Relaxed structures from a DFT study of Bi on C's site in SiC (P63mc)

They can include metastable forms and reference structures, such as a clean host or a free molecule. Learned potentials proposed many of the starting structures, and made any amorphous part.

A periodic cell (BiC91Si92, charge +2, atomic moments summing to 0.7 μB), relaxed in r2SCAN:
184
Lattice="1.5389 7.9964 10.0772 10.7724 7.9964 0 -9.2335 10.6619 0" pbc="T T T"
Si 6.153 5.343 0.011
Si -4.618 7.996 0
Si -1.548 7.982 0.017
Si 1.545 7.982 0.017
Si 4.617 8 -0.001
Si -3.082 10.657 0.009
Si -0.003 10.654 0.014
Si 3.075 10.658 0.004
Si -4.618 13.33 0.005
Si -1.542 13.325 0.008
Si 1.544 13.325 0.006
Si 4.628 13.323 0.012
Si 3.086 15.992 0.001
C 1.594 2.692 1.781
C 9.177 10.686 1.779
C 1.537 18.593 1.779
C 0 5.318 1.893
C 3.092 5.333 1.88
C -4.622 7.996 1.886
C -1.545 7.987 1.897
C 1.539 7.986 1.897
C 4.621 7.998 1.886
C 7.699 7.998 1.89
C -6.162 10.664 1.894
C -3.082 10.656 1.892
C -0.005 10.654 1.893
C 3.069 10.659 1.887
C 6.141 10.665 1.875
C -4.605 13.329 1.887
C -1.534 13.322 1.888
C 1.538 13.321 1.888
C 4.615 13.321 1.893
C 7.682 13.327 1.88
C -3.071 16 1.893
C 0.002 15.98 1.878
C 3.076 15.986 1.887
Si 10.773 9.771 2.018
Si -1.556 4.445 2.488
Si 1.558 4.449 2.492
Si -3.087 7.108 2.515
Si -0.003 7.101 2.52
Si 3.085 7.111 2.515
Si 6.156 7.11 2.519
Si -4.619 9.77 2.519
Si -1.543 9.766 2.521
Si 1.533 9.767 2.519
Si 4.603 9.774 2.511
Si 7.67 9.78 2.492
Si -6.134 12.446 2.501
Si -3.067 12.432 2.516
Si 0.002 12.431 2.518
Si 3.075 12.433 2.517
Si 6.148 12.437 2.514
Si -4.605 15.106 2.515
Si -1.54 15.095 2.512
Si 1.539 15.093 2.513
Si 4.618 15.097 2.512
Si -0.003 17.749 2.489
Si 3.076 17.755 2.492
C 1.593 4.508 4.407
C -0.005 7.097 4.411
C 3.092 7.133 4.407
C -4.623 9.771 4.411
C -1.544 9.764 4.41
C 1.52 9.766 4.408
C 4.567 9.775 4.404
C 7.575 9.77 4.405
C -6.037 12.443 4.412
C -3.032 12.421 4.408
C 0.011 12.429 4.409
C 3.073 12.433 4.41
C 6.144 12.437 4.412
C 9.191 12.482 4.404
C -4.598 15.105 4.411
C -1.555 15.074 4.407
C 1.536 15.091 4.412
C 4.628 15.085 4.407
C 7.678 15.124 4.409
C -0.044 17.695 4.408
C 3.103 17.717 4.409
C -3.082 17.768 4.412
Bi 1.55 20.443 4.392
Si 0.001 5.333 5.04
Si -1.543 7.993 5.032
Si 1.536 7.994 5.027
Si 4.618 8.007 5.035
Si -3.076 10.65 5.032
Si -0.009 10.653 5.029
Si 3.046 10.658 5.03
Si 6.06 10.662 5.037
Si -4.522 13.328 5.039
Si -1.519 13.306 5.034
Si 1.54 13.309 5.036
Si 4.605 13.315 5.037
Si 7.645 13.376 5.044
Si -0.033 15.913 5.046
Si 3.099 15.919 5.049
Si -6.104 16.047 5.035
Si -3.071 15.993 5.04
Si 6.146 15.999 5.042
Si -1.567 18.648 5.051
Si 4.636 18.658 5.052
Si 8.821 10.849 5.218
Si -7.3 13.526 5.211
Si 1.52 18.188 5.232
C 1.538 7.987 6.911
C -3.085 10.655 6.913
C -0.009 10.657 6.913
C 3.071 10.66 6.914
C 6.144 10.663 6.925
C -4.596 13.329 6.931
C -1.534 13.325 6.917
C 1.537 13.322 6.921
C 4.613 13.33 6.918
C 7.682 13.332 6.932
C 10.768 13.319 6.916
C -6.136 15.993 6.923
C -3.072 15.993 6.927
C -0.001 15.978 6.936
C 3.076 15.98 6.936
C 6.15 15.995 6.926
C 9.227 15.987 6.915
C -4.614 18.661 6.919
C -1.544 18.654 6.931
C 4.618 18.655 6.93
C 1.535 18.607 7.019
C -0.055 21.345 7.021
C 3.135 21.351 7.023
Si -0.006 8.878 7.531
Si 3.076 8.881 7.535
Si -1.553 11.55 7.531
Si 1.531 11.545 7.538
Si 4.61 11.556 7.54
Si -7.688 16.867 7.532
Si 7.644 11.577 7.628
Si -3.062 14.217 7.563
Si -0.001 14.196 7.565
Si 3.075 14.198 7.565
Si 6.144 14.224 7.562
Si 9.229 14.218 7.556
Si 1.537 16.82 7.636
Si -4.606 16.89 7.56
Si -1.541 16.873 7.569
Si 4.617 16.875 7.567
Si 7.693 16.879 7.553
Si -3.088 19.549 7.564
Si -0.028 19.534 7.592
Si 3.101 19.538 7.586
Si 6.163 19.547 7.56
Si 1.541 22.226 7.577
Si 4.67 22.233 7.626
C 3.079 8.881 9.425
C 1.534 11.547 9.428
C -1.573 11.562 9.409
C 4.641 11.566 9.415
C 9.234 14.212 9.45
C 7.693 16.88 9.447
C 10.768 16.875 9.421
C 3.08 24.838 9.411
C -3.077 14.219 9.453
C -0.002 14.207 9.457
C 3.078 14.207 9.457
C 6.157 14.223 9.452
C -4.614 16.885 9.453
C -1.537 16.879 9.459
C 1.537 16.858 9.497
C 4.612 16.878 9.457
C -3.077 19.549 9.457
C -0.004 19.541 9.468
C 3.074 19.542 9.464
C 6.146 19.547 9.451
C -1.551 22.224 9.49
C 1.538 22.203 9.457
C 4.638 22.215 9.491
Si 1.537 7.948 9.983
Si -0.046 10.679 9.985
Si 3.115 10.682 9.989
Si -1.547 13.326 10.066
Si 1.537 13.318 10.072
Si 4.625 13.33 10.069
Si 9.232 15.992 10.065
Si -4.618 18.66 10.07
Si 7.682 18.658 10.062
Si 1.538 23.978 10.066

A periodic cell (BiC47Si48, charge +3), relaxed in HSE06:
96
Lattice="0 0 10.0772 9.2335 5.3309 0 0 10.6619 0" pbc="T T T"
Si 3.1 5.347 0.005
Si 6.159 5.331 0.002
Si 1.548 7.979 0.006
Si 4.6 8.003 0.003
Si 6.147 10.676 0.005
Si 4.643 13.336 0.005
Si 7.693 13.307 0.005
C 1.602 2.701 1.781
C 7.644 8.021 1.785
C 9.23 15.933 1.785
C 0.006 5.323 1.895
C 3.095 5.343 1.887
C 6.164 5.334 1.898
C 1.538 7.991 1.892
C 4.61 8.005 1.886
C 3.075 10.669 1.894
C 6.152 10.66 1.891
C 4.636 13.334 1.888
C 7.699 13.313 1.886
Si 0.012 1.781 1.987
Si 3.1 1.79 2.488
Si 4.624 4.445 2.512
Si 1.563 4.455 2.49
Si 0.001 7.1 2.511
Si 3.079 7.115 2.502
Si 6.14 7.114 2.487
Si 1.534 9.771 2.475
Si 4.611 9.776 2.509
Si 7.691 9.768 2.474
Si 6.161 12.433 2.502
Si 7.692 15.084 2.49
Bi 0.021 1.782 4.363
C 4.62 4.445 4.409
C 1.6 4.528 4.405
C 3.062 7.144 4.394
C 6.064 7.098 4.404
C 7.718 9.734 4.399
C 1.518 9.808 4.399
C 4.6 9.774 4.409
C 3.168 12.45 4.404
C 6.17 12.399 4.394
C 9.226 12.424 4.41
C 7.634 15.013 4.405
Si 3.118 5.392 5.041
Si 4.532 8.021 5.05
Si 7.669 13.24 5.048
Si 4.682 13.332 5.042
Si 0.025 5.327 5.055
Si 6.13 5.312 5.056
Si 1.524 7.949 5.052
Si 3.08 10.685 5.055
Si 6.101 10.675 5.053
Si 1.926 2.901 5.221
Si 7.231 8.182 5.265
Si 9.152 15.514 5.258
C 0.006 5.332 6.925
C 3.095 5.348 6.922
C 6.153 5.327 6.926
C 1.539 7.992 6.923
C 4.605 8.005 6.926
C 3.082 10.665 6.924
C 6.153 10.661 6.924
C 4.64 13.332 6.922
C 7.696 13.309 6.926
C 1.605 2.703 7.022
C 7.659 8.011 7.015
C 9.229 15.946 7.018
Si 0.018 3.579 7.572
Si 3.149 3.594 7.609
Si 1.553 6.211 7.569
Si 4.622 6.23 7.571
Si 7.664 6.197 7.584
Si -0.001 8.807 7.618
Si 3.067 8.89 7.571
Si 6.09 8.921 7.618
Si 1.567 11.549 7.57
Si 7.696 11.537 7.571
Si 4.616 11.564 7.569
Si 6.169 14.211 7.571
C 0.006 3.557 9.443
C 7.694 6.217 9.447
C 1.545 11.552 9.442
C 3.14 3.588 9.456
C 1.55 6.211 9.456
C 4.631 6.234 9.457
C 0.004 8.831 9.459
C 3.068 8.889 9.456
C 6.115 8.912 9.458
C 7.695 11.537 9.456
C 4.616 11.561 9.456
C 6.176 14.218 9.457
Si 1.597 2.698 9.993
Si 7.656 8.02 9.994
Si 0.002 10.613 9.994
Si 0.006 5.329 10.075
Si 3.08 10.666 10.074

A periodic cell (BiC47Si48, charge +2, net moment 1 μB), relaxed in HSE06:
96
Lattice="0 0 10.0772 9.2335 5.3309 0 0 10.6619 0" pbc="T T T"
Si 0.003 5.327 0
Si 3.098 5.345 0.006
Si 6.16 5.332 0.002
Si 1.546 7.977 0.006
Si 4.599 8.004 0.005
Si 3.077 10.665 0
Si 6.143 10.676 0.005
Si 4.64 13.335 0.006
Si 7.693 13.307 0.005
C 1.597 2.698 1.785
C 7.643 8.024 1.787
C 9.232 15.932 1.787
C 0.003 5.323 1.896
C 3.092 5.34 1.888
C 6.164 5.334 1.898
C 1.539 7.986 1.889
C 4.608 8.004 1.887
C 3.072 10.667 1.896
C 6.147 10.665 1.889
C 4.632 13.334 1.888
C 7.697 13.313 1.887
Si 0.005 1.779 2.015
Si 3.095 1.788 2.496
Si 4.622 4.445 2.516
Si 1.558 4.452 2.497
Si 0 7.1 2.515
Si 3.078 7.111 2.509
Si 6.141 7.116 2.494
Si 1.535 9.761 2.49
Si 4.61 9.777 2.514
Si 7.683 9.775 2.488
Si 6.158 12.436 2.509
Si 7.694 15.085 2.497
Bi 0.012 1.778 4.373
C 4.623 4.446 4.411
C 1.597 4.527 4.408
C 3.072 7.126 4.398
C 6.063 7.108 4.407
C 1.553 9.736 4.406
C 4.604 9.777 4.411
C 7.671 9.803 4.406
C 3.171 12.447 4.408
C 6.162 12.42 4.398
C 9.23 12.426 4.412
C 7.644 15.013 4.408
Si 0.012 5.332 5.049
Si 6.143 5.32 5.05
Si 3.121 5.388 5.039
Si 1.543 7.941 5.044
Si 4.544 8.017 5.044
Si 3.08 10.671 5.049
Si 6.107 10.693 5.045
Si 4.683 13.336 5.04
Si 7.672 13.252 5.043
Si 1.917 2.891 5.208
Si 7.282 8.196 5.228
Si 9.193 15.542 5.226
C 0.003 5.331 6.924
C 3.094 5.344 6.924
C 6.155 5.329 6.925
C 1.54 7.984 6.925
C 4.604 8.005 6.926
C 3.08 10.663 6.924
C 6.147 10.667 6.925
C 4.637 13.333 6.924
C 7.695 13.309 6.926
C 1.601 2.701 7.018
C 7.649 8.019 7.013
C 9.232 15.935 7.016
Si 0.011 3.576 7.567
Si 3.143 3.59 7.607
Si 1.551 6.21 7.566
Si 4.623 6.231 7.568
Si 7.673 6.203 7.573
Si 0.001 8.813 7.611
Si 3.067 8.886 7.567
Si 6.096 8.919 7.61
Si 1.562 11.545 7.566
Si 7.692 11.538 7.568
Si 4.615 11.563 7.566
Si 6.17 14.212 7.567
C 0.004 3.556 9.443
C 7.695 6.218 9.445
C 1.544 11.551 9.443
C 3.136 3.586 9.457
C 1.548 6.207 9.456
C 4.63 6.233 9.457
C 0.004 8.828 9.458
C 3.067 8.889 9.456
C 6.111 8.914 9.457
C 7.693 11.537 9.456
C 4.612 11.562 9.456
C 6.175 14.219 9.457
Si 1.592 2.695 9.998
Si 7.653 8.022 9.998
Si 0.002 10.61 9.998

A periodic cell (BiC47Si48, charge +1), relaxed in HSE06:
96
Lattice="0 0 10.0772 9.2335 5.3309 0 0 10.6619 0" pbc="T T T"
Si 0.001 5.325 0.002
Si 3.096 5.343 0.007
Si 6.162 5.334 0.002
Si 1.543 7.975 0.006
Si 4.599 8.005 0.006
Si 3.074 10.665 0.002
Si 6.14 10.674 0.006
Si 4.637 13.336 0.007
Si 7.694 13.306 0.006
C 1.592 2.695 1.789
C 7.641 8.027 1.787
C 0 10.6 1.788
C 4.629 2.673 1.888
C 0 5.32 1.897
C 3.091 5.336 1.888
C 6.164 5.335 1.897
C 1.539 7.981 1.888
C 4.605 8.004 1.888
C 3.07 10.666 1.897
C 6.143 10.668 1.888
C 7.696 13.313 1.888
Si 9.232 7.106 2.045
Si 3.092 1.787 2.503
Si 1.555 4.448 2.503
Si 4.623 4.446 2.52
Si -0.001 7.098 2.52
Si 3.077 7.106 2.517
Si 6.14 7.119 2.503
Si 1.536 9.754 2.503
Si 4.608 9.777 2.519
Si 7.676 9.78 2.503
Si 6.155 12.438 2.517
Si 7.697 15.085 2.503
Bi 0.002 1.777 4.394
C 4.629 4.449 4.413
C 1.597 4.524 4.411
C 0 7.092 4.413
C 3.079 7.106 4.403
C 6.056 7.119 4.411
C 1.582 9.678 4.411
C 4.604 9.78 4.413
C 7.633 9.857 4.411
C 3.179 12.447 4.411
C 6.156 12.44 4.403
C 7.655 15.012 4.411
Si 0 5.329 5.042
Si 6.158 5.331 5.041
Si 3.126 5.38 5.038
Si 1.56 7.928 5.037
Si 4.551 8.013 5.038
Si 3.078 10.661 5.042
Si 6.108 10.712 5.037
Si 4.685 13.343 5.038
Si 7.677 13.262 5.038
Si 1.907 2.877 5.193
Si 7.33 8.209 5.193
Si 0.003 10.238 5.192
C 0.001 5.329 6.923
C 3.095 5.341 6.926
C 6.158 5.331 6.923
C 1.541 7.976 6.926
C 4.601 8.005 6.926
C 3.078 10.662 6.923
C 6.14 10.673 6.926
C 4.635 13.336 6.926
C 7.695 13.308 6.926
C 1.599 2.699 7.014
C 7.637 8.03 7.014
C 0.001 10.594 7.013
Si 0.002 3.571 7.561
Si 3.138 3.587 7.604
Si 1.549 6.207 7.564
Si 4.625 6.232 7.564
Si 7.681 6.21 7.56
Si 0.003 8.817 7.604
Si 3.065 8.884 7.564
Si 6.099 8.919 7.604
Si 1.556 11.542 7.561
Si 7.688 11.538 7.564
Si 4.612 11.563 7.564
Si 6.172 14.215 7.564
C 0.002 3.556 9.441
C 7.696 6.219 9.441
C 1.543 11.55 9.441
C 3.131 3.583 9.457
C 1.547 6.204 9.457
C 4.629 6.232 9.457
C 0.003 8.826 9.456
C 3.064 8.887 9.456
C 6.107 8.915 9.456
C 7.691 11.536 9.456
C 4.609 11.563 9.457
C 6.174 14.219 9.457
Si 1.585 2.691 10.003
Si 7.65 8.023 10.002
Si 0.002 10.609 10.002

A periodic cell (BiC47Si48, net moment 1 μB), relaxed in HSE06:
96
Lattice="0 0 10.0772 9.2335 5.3309 0 0 10.6619 0" pbc="T T T"
Si 3.098 5.343 0.003
Si 1.544 7.977 0.004
Si 4.601 8.007 0.003
Si 6.142 10.674 0.003
Si 4.638 13.337 0.003
Si 7.697 13.307 0.003
C 1.592 2.695 1.791
C 7.644 8.027 1.788
C 0.002 10.601 1.788
C 4.628 2.672 1.886
C 0.002 5.322 1.891
C 3.091 5.336 1.886
C 6.164 5.334 1.891
C 1.54 7.982 1.886
C 4.606 8.003 1.886
C 3.072 10.666 1.891
C 6.145 10.669 1.886
C 7.696 13.314 1.886
Si 0 1.776 2.075
Si 3.091 1.785 2.506
Si 1.553 4.448 2.507
Si 4.625 4.446 2.521
Si 0.001 7.097 2.521
Si 3.078 7.106 2.522
Si 6.143 7.117 2.506
Si 1.538 9.756 2.505
Si 4.608 9.778 2.521
Si 7.68 9.78 2.505
Si 6.155 12.439 2.522
Si 7.697 15.088 2.507
C 4.631 4.45 4.412
C 1.591 4.525 4.409
C 0.001 7.09 4.41
C 3.077 7.103 4.406
C 6.051 7.114 4.406
Bi 9.214 7.098 4.437
C 1.593 9.681 4.404
C 4.602 9.782 4.411
C 7.641 9.865 4.404
C 3.177 12.441 4.409
C 6.152 12.44 4.406
C 7.649 15.011 4.407
Si 6.159 5.332 5.038
Si 3.125 5.373 5.041
Si 1.555 7.935 5.041
Si 4.556 8.016 5.043
Si 3.077 10.66 5.041
Si 6.111 10.705 5.041
Si 9.232 10.661 5.04
Si 4.678 13.346 5.041
Si 7.681 13.263 5.043
Si 1.912 2.879 5.194
Si 7.288 8.235 5.209
Si 0.005 10.195 5.207
C 0 5.328 6.925
C 3.094 5.341 6.928
C 6.161 5.333 6.923
C 1.545 7.973 6.928
C 4.598 8.002 6.929
C 3.077 10.661 6.925
C 6.139 10.678 6.928
C 4.635 13.334 6.928
C 7.692 13.307 6.929
C 1.596 2.697 7.014
C 7.639 8.031 7.02
C 0.003 10.596 7.019
Si 0.004 3.562 7.558
Si 3.135 3.585 7.59
Si 1.552 6.207 7.563
Si 4.622 6.236 7.559
Si 7.692 6.216 7.559
Si 0.003 8.816 7.588
Si 3.068 8.877 7.56
Si 6.097 8.921 7.587
Si 1.549 11.547 7.557
Si 7.684 11.543 7.56
Si 4.615 11.566 7.564
Si 6.175 14.211 7.559
C 0.005 3.557 9.441
C 7.695 6.218 9.442
C 1.545 11.551 9.44
C 3.132 3.584 9.451
C 1.548 6.205 9.456
C 4.631 6.233 9.454
C 0.006 8.827 9.452
C 3.066 8.889 9.455
C 6.109 8.917 9.452
C 7.693 11.537 9.455
C 4.61 11.563 9.457
C 6.175 14.219 9.454
Si 1.584 2.691 10.004
Si 7.653 8.022 10.001
Si 0.003 10.612 10.001
Si 0.003 5.325 10.076
Si 6.163 5.334 10.076
Si 3.075 10.666 10.076

A periodic cell (BiC47Si48, charge -1), relaxed in HSE06:
96
Lattice="0 0 10.0772 9.2335 5.3309 0 0 10.6619 0" pbc="T T T"
Si 0.005 5.325 0.007
Si 3.099 5.342 0.012
Si 6.163 5.333 0.006
Si 1.542 7.98 0.011
Si 4.606 8.011 0.008
Si 3.075 10.668 0.006
Si 6.143 10.669 0.009
Si 4.637 13.337 0.012
Si 7.701 13.308 0.01
C 1.592 2.695 1.808
C 7.646 8.026 1.799
C 0.003 10.603 1.802
C 0.005 5.322 1.895
C 3.093 5.339 1.896
C 6.163 5.333 1.896
C 1.541 7.982 1.895
C 4.605 8.005 1.893
C 3.072 10.669 1.895
C 6.145 10.669 1.893
C 4.631 13.334 1.896
C 7.696 13.311 1.895
Si 0.002 1.777 2.118
Si 3.092 1.785 2.518
Si 4.627 4.447 2.533
Si 1.554 4.45 2.519
Si 0.002 7.095 2.532
Si 3.079 7.109 2.542
Si 6.142 7.116 2.517
Si 1.541 9.758 2.516
Si 4.606 9.781 2.531
Si 7.683 9.782 2.515
Si 6.156 12.437 2.541
Si 7.696 15.087 2.518
C 4.631 4.449 4.422
C 1.591 4.527 4.417
C 0.002 7.086 4.417
C 3.076 7.109 4.424
C 6.047 7.103 4.406
C 1.6 9.687 4.408
C 4.594 9.788 4.415
C 7.653 9.872 4.403
C 3.175 12.44 4.416
C 6.152 12.433 4.424
C 7.643 15.01 4.411
Bi 9.169 7.095 4.49
Si 6.159 5.332 5.045
Si 3.075 10.662 5.048
Si 9.232 10.66 5.048
Si 3.126 5.372 5.053
Si 1.547 7.945 5.056
Si 4.57 8.026 5.063
Si 6.115 10.684 5.059
Si 4.674 13.346 5.053
Si 7.69 13.265 5.059
Si 1.912 2.88 5.205
Si 7.215 8.276 5.248
Si 0.005 10.15 5.232
C 0.001 5.326 6.935
C 3.095 5.343 6.939
C 6.164 5.334 6.932
C 1.55 7.967 6.94
C 4.585 8 6.946
C 3.075 10.664 6.935
C 6.135 10.691 6.943
C 4.636 13.336 6.938
C 7.687 13.301 6.942
C 1.595 2.697 7.024
C 7.649 8.026 7.039
C 0.005 10.6 7.034
Si 1.542 0.891 7.566
Si 0.006 3.553 7.569
Si 3.133 3.585 7.586
Si 1.556 6.206 7.573
Si 4.622 6.241 7.567
Si 7.7 6.22 7.573
Si 0.003 8.815 7.574
Si 3.067 8.875 7.57
Si 6.096 8.922 7.564
Si 7.68 11.545 7.569
Si 4.616 11.571 7.575
Si 6.178 14.207 7.566
C 6.112 8.916 9.446
C 0.008 3.559 9.453
C 3.131 3.584 9.456
C 1.55 6.207 9.467
C 4.631 6.234 9.464
C 7.694 6.216 9.457
C 0.006 8.83 9.45
C 3.067 8.891 9.466
C 7.695 11.537 9.466
C 1.546 11.553 9.451
C 4.61 11.564 9.468
C 6.177 14.217 9.463
Si 1.583 2.69 10.019
Si 7.655 8.023 10.011
Si 0.004 10.614 10.013

A periodic cell (BiC47Si48, charge +3, net moment 2 μB), relaxed in HSE06:
96
Lattice="0 0 10.0772 9.2335 5.3309 0 0 10.6619 0" pbc="T T T"
Si 0.002 5.329 -0.001
Si 3.094 5.347 0.003
Si 6.158 5.331 0.001
Si 1.546 7.976 0.007
Si 4.597 8.002 0.006
Si 3.078 10.663 -0.001
Si 6.142 10.677 0.006
Si 4.639 13.332 0.003
Si 7.691 13.306 0.007
C 1.601 2.701 1.778
C 7.646 8.027 1.788
C 0.003 10.604 1.79
C 4.629 2.672 1.887
C 0.002 5.324 1.896
C 3.091 5.338 1.887
C 6.164 5.335 1.898
C 1.54 7.986 1.89
C 4.61 8.003 1.89
C 3.073 10.666 1.896
C 6.148 10.666 1.889
C 7.697 13.317 1.89
Si 0.012 1.785 1.985
Si 3.093 1.785 2.481
Si 4.623 4.445 2.51
Si 1.555 4.451 2.482
Si 0.001 7.101 2.512
Si 3.079 7.11 2.503
Si 6.145 7.116 2.488
Si 1.539 9.759 2.487
Si 4.612 9.777 2.512
Si 7.683 9.78 2.487
Si 6.158 12.438 2.503
Si 7.697 15.089 2.489
Bi 9.227 7.103 4.349
C 4.626 4.447 4.409
C 1.566 4.488 4.401
C 3.076 7.111 4.396
C 6.098 7.112 4.407
C 1.567 9.723 4.405
C 4.607 9.776 4.41
C 7.665 9.82 4.405
C 3.132 12.437 4.401
C 6.157 12.434 4.395
C 9.232 12.427 4.411
C 7.67 15.052 4.407
Si 3.127 5.377 5.043
Si 1.55 7.929 5.048
Si 4.551 8.016 5.046
Si 6.102 10.704 5.048
Si 4.682 13.345 5.043
Si 7.679 13.26 5.045
Si 6.148 5.325 5.055
Si 3.084 10.655 5.055
Si 9.232 10.67 5.055
Si 1.968 2.911 5.241
Si 7.279 8.235 5.249
Si 0 10.182 5.251
C 0 5.332 6.925
C 3.088 5.339 6.92
C 6.153 5.328 6.926
C 1.54 7.981 6.926
C 4.603 8.001 6.925
C 3.08 10.66 6.926
C 6.144 10.668 6.926
C 4.63 13.33 6.92
C 7.693 13.311 6.925
C 1.578 2.686 7.004
C 7.646 8.023 7.021
C 0 10.603 7.022
Si 3.15 3.594 7.608
Si 1.546 6.21 7.57
Si 4.623 6.23 7.57
Si 7.67 6.203 7.576
Si 0 8.806 7.618
Si 3.066 8.882 7.571
Si 6.089 8.922 7.617
Si 9.231 8.914 7.573
Si 1.564 11.531 7.573
Si 7.688 11.54 7.571
Si 4.613 11.559 7.57
Si 6.169 14.213 7.57
C 0.003 3.556 9.443
C 7.694 6.218 9.445
C 1.544 11.55 9.443
C 3.13 3.583 9.451
C 1.546 6.207 9.456
C 4.628 6.231 9.456
C 0.002 8.827 9.462
C 3.066 8.887 9.457
C 6.108 8.914 9.461
C 7.691 11.537 9.457
C 4.611 11.561 9.456
C 6.172 14.218 9.456
Si 1.589 2.694 9.989
Si 7.65 8.022 9.994
Si 0.001 10.61 9.995

A periodic cell (BiC47Si48, charge +3), relaxed in DD-RSH-CAM:
96
Lattice="0 0 10.0772 9.2335 5.3309 0 0 10.6619 0" pbc="T T T"
Si 3.1 5.347 0.005
Si 6.159 5.331 0.002
Si 1.548 7.979 0.005
Si 4.6 8.003 0.003
Si 6.147 10.676 0.004
Si 4.643 13.336 0.005
Si 7.693 13.307 0.004
C 1.603 2.702 1.78
C 7.642 8.021 1.783
C 9.23 15.931 1.784
C 0.006 5.323 1.895
C 3.095 5.343 1.887
C 6.164 5.334 1.898
C 1.538 7.991 1.892
C 4.61 8.005 1.886
C 3.075 10.669 1.894
C 6.152 10.66 1.891
C 4.636 13.334 1.888
C 7.699 13.313 1.886
Si 0.012 1.781 1.983
Si 3.1 1.79 2.488
Si 4.624 4.445 2.512
Si 1.563 4.455 2.49
Si 0.001 7.1 2.511
Si 3.079 7.115 2.502
Si 6.14 7.114 2.487
Si 1.534 9.771 2.475
Si 4.611 9.776 2.509
Si 7.691 9.768 2.474
Si 6.161 12.433 2.502
Si 7.692 15.084 2.49
Bi 0.019 1.781 4.365
C 4.62 4.445 4.409
C 1.6 4.529 4.404
C 3.062 7.144 4.394
C 6.064 7.098 4.403
C 7.718 9.736 4.399
C 1.52 9.808 4.399
C 4.6 9.774 4.409
C 3.169 12.449 4.404
C 6.17 12.399 4.394
C 9.226 12.424 4.41
C 7.633 15.013 4.404
Si 3.118 5.392 5.041
Si 4.532 8.021 5.049
Si 7.669 13.24 5.048
Si 4.682 13.332 5.042
Si 0.025 5.327 5.056
Si 6.131 5.312 5.057
Si 1.524 7.948 5.052
Si 3.08 10.685 5.055
Si 6.1 10.676 5.054
Si 1.929 2.902 5.223
Si 7.229 8.185 5.266
Si 9.153 15.51 5.259
C 0.006 5.332 6.925
C 3.095 5.348 6.922
C 6.152 5.327 6.927
C 1.539 7.992 6.924
C 4.605 8.005 6.926
C 3.082 10.665 6.925
C 6.153 10.662 6.924
C 4.64 13.332 6.922
C 7.696 13.309 6.926
C 1.605 2.703 7.024
C 7.659 8.011 7.016
C 9.229 15.945 7.02
Si 0.017 3.579 7.571
Si 3.149 3.594 7.609
Si 1.553 6.21 7.569
Si 4.622 6.23 7.571
Si 7.664 6.197 7.583
Si -0.001 8.807 7.619
Si 3.067 8.89 7.571
Si 6.09 8.921 7.619
Si 1.568 11.549 7.57
Si 7.696 11.537 7.571
Si 4.616 11.564 7.569
Si 6.169 14.211 7.571
C 0.006 3.557 9.443
C 7.694 6.217 9.447
C 1.545 11.552 9.442
C 3.14 3.589 9.456
C 1.55 6.21 9.456
C 4.631 6.234 9.457
C 0.004 8.83 9.459
C 3.068 8.889 9.456
C 6.114 8.912 9.458
C 7.695 11.537 9.456
C 4.616 11.562 9.456
C 6.177 14.218 9.457
Si 1.598 2.698 9.992
Si 7.656 8.02 9.993
Si 0.002 10.612 9.993
Si 0.006 5.329 10.075
Si 3.079 10.666 10.074

A periodic cell (BiC47Si48, charge +2, net moment 1 μB), relaxed in DD-RSH-CAM:
96
Lattice="0 0 10.0772 9.2335 5.3309 0 0 10.6619 0" pbc="T T T"
Si 0.003 5.327 0
Si 3.098 5.345 0.006
Si 6.16 5.332 0.002
Si 1.546 7.976 0.006
Si 4.599 8.004 0.004
Si 3.077 10.665 -0.001
Si 6.143 10.676 0.005
Si 4.64 13.336 0.006
Si 7.693 13.307 0.005
C 1.598 2.699 1.783
C 7.641 8.025 1.785
C 9.232 15.93 1.786
C 0.003 5.323 1.896
C 3.092 5.34 1.888
C 6.164 5.334 1.898
C 1.539 7.986 1.889
C 4.608 8.004 1.887
C 3.073 10.667 1.896
C 6.147 10.665 1.889
C 4.632 13.334 1.888
C 7.697 13.313 1.887
Si 0.004 1.779 2.009
Si 3.095 1.788 2.495
Si 4.622 4.445 2.516
Si 1.558 4.452 2.497
Si 0 7.1 2.515
Si 3.078 7.111 2.509
Si 6.141 7.116 2.494
Si 1.535 9.761 2.489
Si 4.61 9.776 2.514
Si 7.683 9.775 2.488
Si 6.158 12.436 2.509
Si 7.694 15.085 2.496
Bi 0.011 1.777 4.373
C 4.623 4.446 4.411
C 1.597 4.529 4.408
C 3.072 7.126 4.398
C 6.061 7.108 4.407
C 1.555 9.735 4.406
C 4.603 9.777 4.411
C 7.671 9.805 4.405
C 3.172 12.446 4.407
C 6.162 12.42 4.398
C 9.23 12.426 4.412
C 7.643 15.012 4.408
Si 0.012 5.332 5.049
Si 6.143 5.32 5.05
Si 3.121 5.388 5.039
Si 1.543 7.94 5.044
Si 4.543 8.017 5.043
Si 3.08 10.671 5.049
Si 6.106 10.694 5.045
Si 4.683 13.336 5.039
Si 7.672 13.251 5.043
Si 1.921 2.894 5.21
Si 7.278 8.198 5.23
Si 9.193 15.537 5.227
C 0.003 5.331 6.924
C 3.094 5.344 6.924
C 6.154 5.329 6.925
C 1.54 7.984 6.925
C 4.604 8.004 6.926
C 3.08 10.663 6.924
C 6.147 10.667 6.925
C 4.637 13.333 6.923
C 7.695 13.309 6.926
C 1.602 2.701 7.02
C 7.649 8.02 7.015
C 9.231 15.934 7.018
Si 0.011 3.577 7.567
Si 3.144 3.591 7.607
Si 1.551 6.21 7.566
Si 4.623 6.231 7.568
Si 7.672 6.202 7.573
Si 0.001 8.812 7.612
Si 3.067 8.886 7.567
Si 6.096 8.92 7.611
Si 1.563 11.545 7.566
Si 7.692 11.538 7.568
Si 4.615 11.563 7.566
Si 6.17 14.212 7.568
C 0.004 3.556 9.443
C 7.695 6.218 9.445
C 1.544 11.551 9.443
C 3.137 3.587 9.457
C 1.549 6.207 9.457
C 4.631 6.233 9.457
C 0.004 8.827 9.458
C 3.067 8.889 9.457
C 6.11 8.914 9.457
C 7.693 11.536 9.457
C 4.612 11.563 9.456
C 6.176 14.219 9.457
Si 1.593 2.695 9.997
Si 7.652 8.022 9.997
Si 0.002 10.609 9.997
